Relaxed structures: amorphous Hf45Ti24Zr23Al8 oxide

A learned potential made each cell by melting and quenching, and DFT then relaxed it at 0 K.

A cell of the glass, with its volume free (Al2Hf15O65Ti8Zr8), relaxed in r2SCAN+rVV10:
98
Lattice="10.6436 0 0 0 10.6436 0 0 0 10.6436" pbc="T T T"
Al 4.708 9.55 0.156
O 6.481 8.848 0.31
Zr 8.429 9.6 0.281
O 1.694 1.056 0.477
O 8.527 4.426 0.47
Al 9.307 5.995 0.84
Ti 2.085 2.771 0.926
O 7.071 2.402 1.096
Zr 9.296 2.574 1.126
Hf 6.587 4.594 1.128
O 0.473 3.386 1.374
Hf 3.236 7.216 1.544
O 9.099 0.519 1.563
O 4.518 8.779 1.801
O 4.959 6.188 2.125
O 7.586 6.144 2.221
Hf 6.287 7.878 2.249
O 8.356 8.576 2.195
O 2.532 5.483 2.379
O 10.231 6.261 2.355
O 3.037 2.822 2.497
O 5.738 3.704 2.768
O 8.685 3.11 2.923
O 2.037 7.867 3.036
O 6.77 10.377 3.019
Zr 6.844 1.924 3.212
O 0.015 9.805 3.187
Ti 8.892 10.231 3.274
Hf 4.038 4.5 3.43
O 2.536 0.409 3.554
Zr 8.87 7.085 3.712
Zr 1.059 5.844 3.818
Ti 1.643 9.524 3.789
O 8.53 1.048 4.244
O 0.414 2.235 4.201
O 6.057 7.955 4.195
Ti 2.153 2.107 4.267
O 5.457 1.231 4.509
O 2.07 4.19 4.525
O 8.511 8.958 4.653
O 9.97 4.855 4.808
O 10.633 7.299 4.871
Hf 9.25 2.886 5.025
Hf 6.063 10.011 4.989
O 7.135 2.974 5.134
O 3.952 3.111 5.133
O 4.585 5.55 5.091
O 4.177 9.239 5.105
O 8.025 6.583 5.482
O 2.295 6.337 5.564
O 1.512 9.441 5.622
Hf 4.72 7.359 5.933
O 2.142 1.38 6.054
Hf 5.567 2.411 6.291
Ti 2.966 4.528 6.256
O 7.573 10.468 6.438
Ti 9.22 5.523 6.51
O 9.773 1.626 6.649
Hf 1.196 7.689 6.612
Hf 8.205 8.445 6.574
Hf 3.184 10.379 6.578
O 4.959 0.534 6.777
O 6.198 8.387 6.795
O 8.754 3.943 6.883
O 3.214 8.265 7.139
O 1.575 3.662 7.169
O 10.079 8.573 7.235
O 4.465 3.791 7.44
O 0.088 6.039 7.589
Hf 0.823 1.751 7.69
O 8.23 6.745 7.949
Zr 8.403 0.723 8.001
O 5.075 6.51 7.97
O 2.712 5.717 8.059
O 6.724 2.024 8.155
O 2.231 0.239 8.33
O 1.368 8.092 8.751
O 8.105 9.18 8.764
O 10.343 0.407 8.862
Hf 1.089 4.702 9.003
Ti 3.236 7.679 8.984
Hf 6.583 7.527 9.116
Hf 9.915 7.525 9.059
O 0.134 2.992 9.179
Zr 4.429 4.897 9.177
O 4.817 8.689 9.221
O 7.887 0.81 10.022
Zr 1.256 10.139 9.972
Ti 6.237 1.805 10.052
O 2.656 3.848 10.103
O 0.008 5.952 10.225
O 5.434 3.505 10.307
O 6.061 5.933 10.255
O 3.379 6.397 10.339
O 5.009 0.616 10.51
O 8.438 7.264 10.496
O 2.862 8.924 10.642
O 10.329 8.972 10.554

A cell of the glass, with its volume free (Al4Hf15O66Ti8Zr7), relaxed in r2SCAN+rVV10:
100
Lattice="10.3648 0 0 0 10.3648 0 0 0 10.3648" pbc="T T T"
O 2.639 7.861 0.001
O 4.964 7.132 0.195
O 1.873 4.753 0.386
O 7.861 10.016 0.542
O 9.637 5.112 0.601
O 7.057 4.962 0.814
Al 5.426 5.559 0.759
Hf 0.939 6.617 0.761
O 0.261 1.008 1.042
O 8.244 2.413 1.128
O 8.005 7.565 1.068
O 0.431 8.729 1.128
O 2.8 2.424 1.165
O 5.404 9.776 1.33
O 2.9 10.005 1.441
Hf 3.896 8.154 1.739
O 5.8 2.71 1.828
Hf 10.126 3.261 1.757
Hf 4.275 1.228 1.858
Ti 8.415 5.954 1.961
Zr 2.929 4.353 2.095
O 2.461 6.639 2.196
Hf 7.21 9.104 2.329
O 4.817 5.173 2.361
O 10.213 6.46 2.494
Zr 0.378 10.172 2.709
Ti 7.275 2.547 2.836
O 5.723 7.805 2.777
O 1.09 4.15 2.977
O 8.653 4.2 2.968
O 6.716 0.783 3.189
O 8.979 9.318 3.25
O 9.779 1.794 3.309
O 3.817 2.725 3.46
O 7.836 6.687 3.567
O 0.996 8.459 3.74
O 2.039 0.519 3.838
O 3.74 8.423 3.869
O 6.569 3.654 4.149
O 3.106 5.253 4.105
Zr 1.278 6.309 4.083
Ti 4.774 4.51 4.222
Ti 2.373 9.154 4.792
O 6.98 9.208 4.791
Hf 8.035 5.101 4.904
Zr 5.531 7.759 4.91
O 4.652 0.512 4.975
Al 6.479 0.566 5.018
O 5.724 5.809 5.024
Ti 9.735 1.828 5.111
Hf 3.088 1.851 5.236
O 9.79 6.441 5.205
Zr 8.943 8.306 5.178
O 7.867 1.741 5.31
O 10.073 10.347 5.396
O 9.545 3.688 5.589
O 1.886 7.619 5.746
O 4.177 3.759 5.875
O 1.452 5.184 5.936
O 1.142 2.168 5.967
O 7.425 7.089 6.145
O 2.452 10.298 6.298
O 7.384 4.464 6.72
O 4.567 8.348 6.662
O 6.304 0.711 6.849
Ti 0.716 3.899 6.771
O 9.751 8.515 7.057
Hf 4.422 0.03 7.2
O 3.728 1.853 7.211
Hf 7.477 2.407 7.325
Hf 0.539 10.333 7.34
Zr 0.884 6.914 7.439
Al 6.902 6.018 7.471
O 9.406 1.558 7.659
Ti 4.244 4.083 7.654
O 5.184 5.87 7.889
O 2.383 3.765 8.017
O 10.236 5.012 7.978
O 5.717 3.159 8.178
O 2.604 6.314 8.198
O 1.714 8.834 8.219
Hf 4.044 7.509 8.674
O 7.947 6.322 8.841
O 6.793 8.851 8.839
O 1.644 1.015 8.936
O 8.13 3.46 9.077
O 4.349 9.609 9.064
O 7.17 1.288 9.197
O 9.914 9.911 9.229
Al 9.039 4.97 9.285
O 10.351 7.141 9.403
Zr 8.578 8.284 9.59
Hf 2.032 2.845 9.719
Hf 9.161 1.363 9.847
Ti 6.097 10.201 9.921
O 0.092 2.988 10.011
Hf 1.606 9.644 10.132
Hf 6.342 3.074 10.2
O 4.621 4.273 10.185
O 4.954 1.442 10.3

A cell of the glass, with its volume free (Al2Hf15O65Ti8Zr8), relaxed in r2SCAN+rVV10:
98
Lattice="10.6959 0 0 0 10.6959 0 0 0 10.6959" pbc="T T T"
O 9.59 3.495 0.037
Hf 0.969 4.246 0.243
O 7.298 0.888 0.474
O 8.585 5.795 0.647
O 5.444 6.409 0.551
Hf 1.178 7.869 0.731
O 7.989 8.811 0.689
Ti 5.714 1.67 0.843
O 2.908 4.697 0.753
O 1.131 2.175 1.115
Hf 7.885 3.906 1.244
O 1.888 9.968 1.19
O 9.867 0.458 1.517
O 4.266 0.594 1.489
Ti 8.242 10.401 1.585
O 10.211 7.827 1.695
Al 5.169 7.32 1.947
O 2.185 6.975 2.135
O 0.506 4.472 2.169
Hf 8.448 7.129 2.172
O 6.286 2.824 2.321
O 7.151 5.262 2.569
O 4.291 8.648 2.709
O 8.841 2.719 2.783
Hf 2.389 5.052 2.818
Hf 3.101 10.21 2.762
O 6.797 0.188 2.919
Zr 0.169 2.352 2.896
O 6.606 7.865 2.91
O 4.473 6.126 3.068
O 8.665 9.389 3.188
O 3.827 3.824 3.556
Hf 5.724 4.581 3.894
Hf 7.168 1.96 4.023
O 9.011 6.591 4.01
Ti 6.789 9.309 4.047
O 1.438 3.283 4.144
O 0.042 0.47 4.164
O 2.774 0.86 4.155
O 2.441 9.05 4.439
Zr 3.709 7.468 4.522
O 2.241 6.061 4.69
O 5.42 2.49 4.781
Ti 9.427 9.938 4.808
O 7.531 3.818 4.861
Zr 3.295 2.537 5.12
O 5.341 9.748 5.077
O 10.484 8.523 5.23
O 8.08 0.666 5.316
O 5.268 5.786 5.45
O 7.918 8.684 5.434
Ti 9.178 7.114 5.648
Zr 1.385 10.372 5.645
O 10.22 5.344 5.967
Ti 1.374 5.285 6.155
O 1.907 1.312 6.519
Hf 8.568 4.176 6.525
O 4.12 7.852 6.461
O 2.406 3.862 6.591
O 7.79 6.12 6.563
O 10.112 10.515 6.674
O 4.218 2.048 7.038
Ti 5.282 9.879 6.985
O 9.812 2.635 7.086
Zr 5.832 6.433 7.302
Zr 8.506 0.923 7.431
O 1.403 9.18 7.374
O 1.681 6.4 7.459
O 7.437 2.716 7.556
O 6.384 0.439 7.695
O 6.216 8.498 7.666
O 9.824 7.526 7.892
Hf 2.873 7.894 8.09
O 3.88 9.865 8.148
Hf 2.413 2.398 8.161
Ti 10.338 9.208 8.154
O 5.86 4.667 8.295
Zr 5.588 2.551 8.371
O 9.092 4.628 8.508
O 8.52 9.855 8.563
O 4.238 6.506 8.74
Al 9.887 3.053 8.936
O 0.926 3.453 9.053
O 9.837 1.275 9.239
O 3.761 3.413 9.216
O 7.411 6.994 9.238
O 2.133 0.858 9.508
Hf 9.255 6.27 9.468
Hf 7.024 8.885 9.549
O 4.996 1.235 9.869
O 0.121 9.326 9.935
O 2.679 8.395 10.014
Hf 4.661 5.053 10.088
O 0.508 6.188 10.321
Zr 3.675 10.261 10.264
O 5.338 9.222 10.507
Hf 0.435 0.578 10.631
O 6.207 3.477 10.638

A cell of the glass, with its volume free (Al2Hf15O65Ti8Zr8), relaxed in r2SCAN+rVV10:
98
Lattice="10.4965 0 0 0 10.4965 0 0 0 10.4965" pbc="T T T"
Ti 7.12 3.097 0.04
O 3.145 1.724 0.135
O 0.096 1.906 0.162
O 9.673 8.518 0.221
O 1.783 3.992 0.403
O 6.022 4.611 0.435
O 10.101 5.371 0.364
Hf 3.875 3.822 0.454
Zr 0.074 10.356 0.614
O 6.537 1.728 0.95
Hf 1.754 6.028 1.078
Hf 9.059 6.91 1.332
O 8.385 3.411 1.414
O 5.549 7.265 1.362
O 4.466 10.2 1.369
Hf 10.47 3.439 1.475
O 2.015 10.164 1.556
O 2.935 7.648 1.705
O 3.478 5.253 1.907
Hf 6.333 9.688 1.86
O 4.411 2.825 2.076
O 0.438 7.236 2.084
O 8.159 0.275 2.152
Hf 3.432 1.212 2.368
O 7.971 8.364 2.522
O 1.581 2.296 2.565
Al 4.332 6.668 2.596
O 10.491 9.761 2.721
O 0.755 4.752 2.845
Zr 7.475 2.136 2.855
O 8.413 5.85 2.962
Hf 1.738 8.592 3.006
O 5.731 0.728 3.296
O 9.485 2.944 3.535
O 5.58 8.589 3.52
Ti 8.986 9.902 3.73
O 5.584 5.863 3.825
Ti 1.697 3.407 4.047
O 3.372 7.223 4.116
Zr 7.196 7.243 4.103
O 6.222 3.046 4.289
Hf 9.459 4.858 4.417
O 2.859 9.763 4.353
O 8.121 0.928 4.512
O 3.525 1.728 4.478
O 3.142 4.426 4.495
O 0.87 7.602 4.725
Ti 5.243 1.405 4.932
Ti 4.432 8.628 5.029
O 8.599 8.656 5.015
O 1.063 2.186 5.287
Hf 5.059 4.531 5.26
O 0.737 4.733 5.293
O 10.39 10.352 5.275
Hf 2.185 6.105 5.457
O 8.458 6.264 5.521
Zr 9.536 1.789 5.714
Zr 1.97 0.435 5.938
O 8.718 3.658 5.876
O 6.081 7.766 5.865
O 5.023 10.305 5.98
Hf 10.412 8.413 6.284
O 5.205 2.656 6.482
O 6.381 5.058 6.645
O 3.704 5.532 6.688
O 3.726 8.132 6.675
O 1.391 9.427 7.036
O 8.019 1.537 7.16
O 1.268 6.665 7.197
Zr 7.444 6.806 7.295
O 2.757 1.45 7.509
Hf 7.437 3.534 7.498
O 0.061 1.553 7.658
Hf 5.272 9.104 7.802
O 9.401 7.586 7.909
O 7.296 8.929 7.871
Ti 4.478 2.126 8.127
O 8.427 5.2 8.194
Hf 3.216 6.739 8.34
O 0.694 4.083 8.364
O 5.644 7.036 8.474
Al 9.08 1.401 8.582
Hf 10.416 5.808 8.721
O 4.801 0.354 8.758
O 5.989 2.967 8.918
O 3.419 3.414 8.863
Zr 1.53 2.406 9.05
O 3.776 8.522 9.165
O 8.482 2.895 9.265
Ti 8.143 8.871 9.549
O 8.982 0.039 9.597
O 1.373 10.408 9.605
O 1.572 6.676 9.667
O 4.009 5.759 9.927
O 7.727 6.933 10.206
Zr 3.256 10.156 10.216
Ti 5.816 6.372 10.331
O 6.671 9.352 10.41

A cell of the glass, with its volume free (Al4Hf15O66Ti8Zr7), relaxed in r2SCAN+rVV10:
100
Lattice="10.6075 0 0 0 10.6075 0 0 0 10.6075" pbc="T T T"
Ti 7.884 3.537 0.109
O 0.15 1.21 0.334
O 10.031 7.568 0.284
O 6.375 9.468 0.266
O 1.346 9.337 0.42
Hf 2.243 1.551 0.526
O 1.26 5.69 0.739
O 4.548 5.729 0.698
O 3.409 3.18 0.815
O 6.104 3.681 0.811
O 7.361 7.174 0.86
Zr 7.096 0.685 1.007
O 3.74 0.241 1.218
O 8.685 4.922 1.176
Zr 5.271 7.665 1.187
O 8.76 10.087 1.256
O 8.252 2.335 1.484
Ti 2.909 5.621 1.611
O 3.076 7.472 1.593
Hf 1 7.831 1.708
Ti 10.368 0.366 2.072
O 1.4 1.35 2.389
Hf 4.912 3.027 2.369
O 5.915 1.148 2.539
Ti 7.853 6.498 2.593
O 5.181 9.042 2.649
O 6.05 6.503 2.875
O 9.915 6.995 2.852
O 3.662 4.512 3.046
O 0.271 9.376 2.955
Al 4.535 0.103 3.069
O 0.066 3.705 3.145
Hf 8.717 3.209 3.19
O 1.764 6.229 3.195
O 9.477 1.219 3.348
O 6.538 3.593 3.457
O 3.69 1.752 3.578
O 7.77 8.137 3.57
O 8.536 5.179 3.938
Zr 1.775 2.581 4.001
Hf 0.06 5.525 4.193
O 3.909 7.382 4.399
Hf 9.573 8.536 4.414
Zr 5.712 8.003 4.529
Hf 3.261 5.602 4.799
O 1.652 4.394 4.937
O 4.87 10.045 4.859
O 8.412 2.744 5.147
O 0.399 7.4 5.229
O 0.719 1.645 5.304
Hf 6.599 4.135 5.386
O 6.257 6.178 5.529
O 9.477 10.245 5.511
O 4.497 4.178 5.626
Ti 9.591 1.526 5.841
O 8.296 8.016 6.119
O 10.25 5.422 6.272
O 6.044 2.452 6.48
O 2.563 6.408 6.618
O 3.52 1.048 6.682
Al 4.221 2.773 6.738
Ti 4.411 9.962 6.679
O 5.304 8.153 6.808
O 7.775 4.793 6.907
O 2.458 3.152 7.113
Ti 0.812 6.804 7.104
O 9.964 2.792 7.33
O 8.387 0.896 7.447
Zr 7.108 6.775 7.38
Hf 8.923 9.504 7.404
O 0.045 8.458 7.51
O 3.047 9.17 7.64
Ti 9.42 4.538 7.661
O 0.701 0.531 7.858
Al 2.201 1.508 7.875
O 5.505 10.589 8.08
Zr 3.768 7.16 8.248
Hf 6.54 1.785 8.365
O 4.614 2.818 8.51
Al 1.985 4.119 8.49
O 0.591 5.205 8.471
O 5.599 6.07 8.613
O 7.596 8.497 8.583
O 8.826 6.118 8.756
O 1.761 7.411 8.85
O 3.267 5.171 9.001
Hf 1.232 9.368 9.02
Hf 9.987 1.596 9.11
O 6.931 3.718 9.096
O 1.502 2.618 9.345
O 9.694 9.923 9.324
O 2.743 0.441 9.374
O 9.535 3.672 9.663
Hf 5.031 4.395 9.734
O 8.056 1.566 9.853
O 4.346 8.234 9.933
Hf 4.558 10.251 9.95
O 5.68 1.28 10.258
Zr 10.117 5.615 10.335
Hf 8.361 8.649 10.458

A cell of the glass, with its volume free (Al2Hf15O65Ti8Zr8), relaxed in r2SCAN+rVV10:
98
Lattice="10.637 0 0 0 10.637 0 0 0 10.637" pbc="T T T"
Zr 6.323 5.679 0.127
O 4.979 0.676 0.213
O 1.919 10.442 0.477
Hf 6.408 2.123 0.624
O 10.596 5.432 0.723
Hf 0.411 7.312 0.764
Zr 8.711 9.718 0.9
O 0.101 2.562 0.975
O 2.381 7.236 1.036
Ti 3.655 10.432 1.147
O 6.654 9.515 1.231
Zr 9.238 4.214 1.318
O 2.7 4.451 1.487
O 10.59 9.094 1.577
O 7.165 4.605 1.732
O 4.999 2.931 1.789
O 5.584 6.833 1.831
Hf 0.817 0.719 2
O 3.02 1.195 2.099
Hf 3.697 6.161 2.133
O 7.33 1.913 2.469
O 4.139 9.248 2.61
O 9.505 0.26 2.731
O 8.323 8.255 2.717
O 0.354 6.849 2.948
Hf 6.288 8.449 2.892
Hf 3.212 3.068 2.97
Hf 6.181 3.713 3.346
O 9.417 4.222 3.303
O 1.295 2.118 3.416
O 4.483 4.832 3.404
O 1.372 9.808 3.418
Zr 10.137 8.709 3.611
Al 2.796 8.847 3.704
O 2.818 7.008 3.82
O 6.854 10.052 4.048
Hf 8.223 0.942 4.182
O 1.923 4.373 4.21
O 4.639 2.518 4.414
Ti 0.98 5.979 4.517
O 7.24 5.172 4.572
O 5.504 7.857 4.81
O 7.177 2.685 4.872
Ti 8.758 4.004 5.001
O 9.62 2.235 5.118
O 9.346 9.75 5.245
Hf 0.915 2.814 5.264
O 10.608 7.548 5.279
O 2.956 8.849 5.429
O 10.474 4.752 5.671
O 4.861 10.552 5.825
Hf 3.725 6.951 5.893
O 1.759 1.168 5.954
Zr 6.492 9.273 5.991
Hf 5.598 1.786 6.073
O 7.411 0.538 6.171
O 5.029 5.465 6.275
O 1.922 6.157 6.268
Ti 6.775 5.777 6.36
Hf 2.953 10.451 6.615
O 7.456 7.512 6.693
Ti 10.066 8.732 6.689
O 8.151 4.41 6.76
O 3.958 1.88 7.141
O 1.657 3.525 7.153
O 0.922 9.551 7.262
Hf 0.603 5.219 7.72
O 3.854 7.783 7.712
O 10.02 6.887 7.798
O 6.598 2.17 7.91
O 8.851 9.376 7.993
O 6.184 9.841 7.989
Ti 7.749 0.607 8.095
Ti 2.547 2.247 8.211
O 9.041 1.767 8.306
O 6.808 5.632 8.312
O 2.826 0.109 8.585
Zr 7.821 3.775 8.705
O 0.885 1.575 8.842
Zr 8.239 7.241 8.774
O 10.084 3.976 8.89
O 1.957 5.562 9.225
Hf 0.986 10.177 9.279
Zr 3.109 7.394 9.533
O 1.234 8.183 9.625
O 3.144 3.017 9.664
Ti 10.168 2.246 9.86
O 6.519 7.668 9.89
Hf 5.848 9.572 9.924
O 7.439 0.336 10.036
O 6.132 3.741 10.032
O 8.282 5.498 10.17
Al 2.891 4.545 10.374
O 9.179 8.088 10.443
O 4.024 8.951 10.446
O 10.089 0.313 10.502
O 4.208 5.784 10.474
O 8.389 2.783 10.591
